Relaxed crystal structures

BiHgO2Br (P21/m), relaxed in r2SCAN+D4:
{"group": "P2_1/m", "cell": {"a": 6.521, "b": 4.236, "c": 7.622, "beta": 99.22}, "sites": [["Bi", "2e", 0.1744, 0.25, 0.4036], ["Hg", "2e", 0.1674, 0.25, 0.9129], ["O", "2e", 0.9477, 0.25, 0.5846], ["O", "2e", 0.99, 0.25, 0.1455], ["Br", "2e", 0.5217, 0.25, 0.7953]]}

BiCdO2Br (Cmcm), relaxed in r2SCAN+D4:
{"group": "Cmcm", "cell": {"a": 5.663, "b": 12.24, "c": 5.504}, "sites": [["Bi", "4c", 0, 0.0915, 0.25], ["Cd", "4c", 0, 0.4201, 0.25], ["Br", "4c", 0, 0.7394, 0.25], ["O", "8e", 0.2356, 0, 0]]}

BiCdO2I (Cmcm), relaxed in r2SCAN+D4:
{"group": "Cmcm", "cell": {"a": 5.755, "b": 13.059, "c": 5.543}, "sites": [["Bi", "4c", 0, 0.0848, 0.25], ["Cd", "4c", 0, 0.426, 0.25], ["I", "4c", 0, 0.7363, 0.25], ["O", "8e", 0.2349, 0, 0]]}

BiCdAsBr2 (P3m1), relaxed in r2SCAN+D4:
{"group": "P3m1", "cell": {"a": 3.981, "c": 11.249}, "sites": [["Cd", "1a", 0, 0, 0], ["Br", "1b", "1/3", "2/3", 0.1373], ["Br", "1c", "2/3", "1/3", 0.8575], ["As", "1c", "2/3", "1/3", 0.4211], ["Bi", "1b", "1/3", "2/3", 0.5565]]}

BiCdAsBr2 (P3m1), relaxed in rev-vdW-DF2:
{"group": "P3m1", "cell": {"a": 4.004, "c": 11.048}, "sites": [["Cd", "1a", 0, 0, 0], ["Br", "1b", "1/3", "2/3", 0.1408], ["Br", "1c", "2/3", "1/3", 0.8539], ["As", "1c", "2/3", "1/3", 0.4186], ["Bi", "1b", "1/3", "2/3", 0.5584]]}

BiCd2As3Cl4 (Pm), relaxed in r2SCAN+D4:
{"group": "Pm", "cell": {"a": 6.582, "b": 3.794, "c": 10.902, "beta": 90.03}, "sites": [["Cd", "1a", 0, 0, 0], ["Cd", "1b", 0.501, 0.5, -0.0022], ["Cl", "1a", 0.3349, 0, 0.1311], ["Cl", "1b", 0.8328, 0.5, 0.1317], ["Cl", "1a", 0.6683, 0, 0.8628], ["Cl", "1b", 0.166, 0.5, 0.864], ["As", "1b", 0.154, 0.5, 0.4229], ["As", "1a", 0.682, 0, 0.4267], ["As", "1b", 0.8392, 0.5, 0.5467], ["Bi", "1a", 0.3324, 0, 0.5678]]}

BiZnAsBr2 (Pm), relaxed in r2SCAN+D4:
{"group": "Pm", "cell": {"a": 6.731, "b": 3.941, "c": 12.083, "beta": 94.83}, "sites": [["Zn", "1a", 0.376, 0, 0.091], ["Zn", "1a", 0.8498, 0, 0.9326], ["Br", "1a", 0.0216, 0, 0.1156], ["Br", "1a", 0.4889, 0, 0.9038], ["Br", "1b", 0.5269, 0.5, 0.1805], ["Br", "1b", 0.9681, 0.5, 0.8365], ["As", "1a", 0.3884, 0, 0.4346], ["As", "1b", 0.8926, 0.5, 0.4371], ["Bi", "1a", 0.0772, 0, 0.5655], ["Bi", "1b", 0.5732, 0.5, 0.5632]]}

BiCdO2Cl (P21/m), relaxed in r2SCAN+D4:
{"group": "P2_1/m", "cell": {"a": 6.064, "b": 4.139, "c": 7.595, "beta": 101.39}, "sites": [["Bi", "2e", 0.1914, 0.25, 0.405], ["Cd", "2e", 0.1612, 0.25, 0.9077], ["O", "2e", 0.9564, 0.25, 0.5924], ["O", "2e", 0.988, 0.25, 0.1464], ["Cl", "2e", 0.5423, 0.25, 0.8159]]}
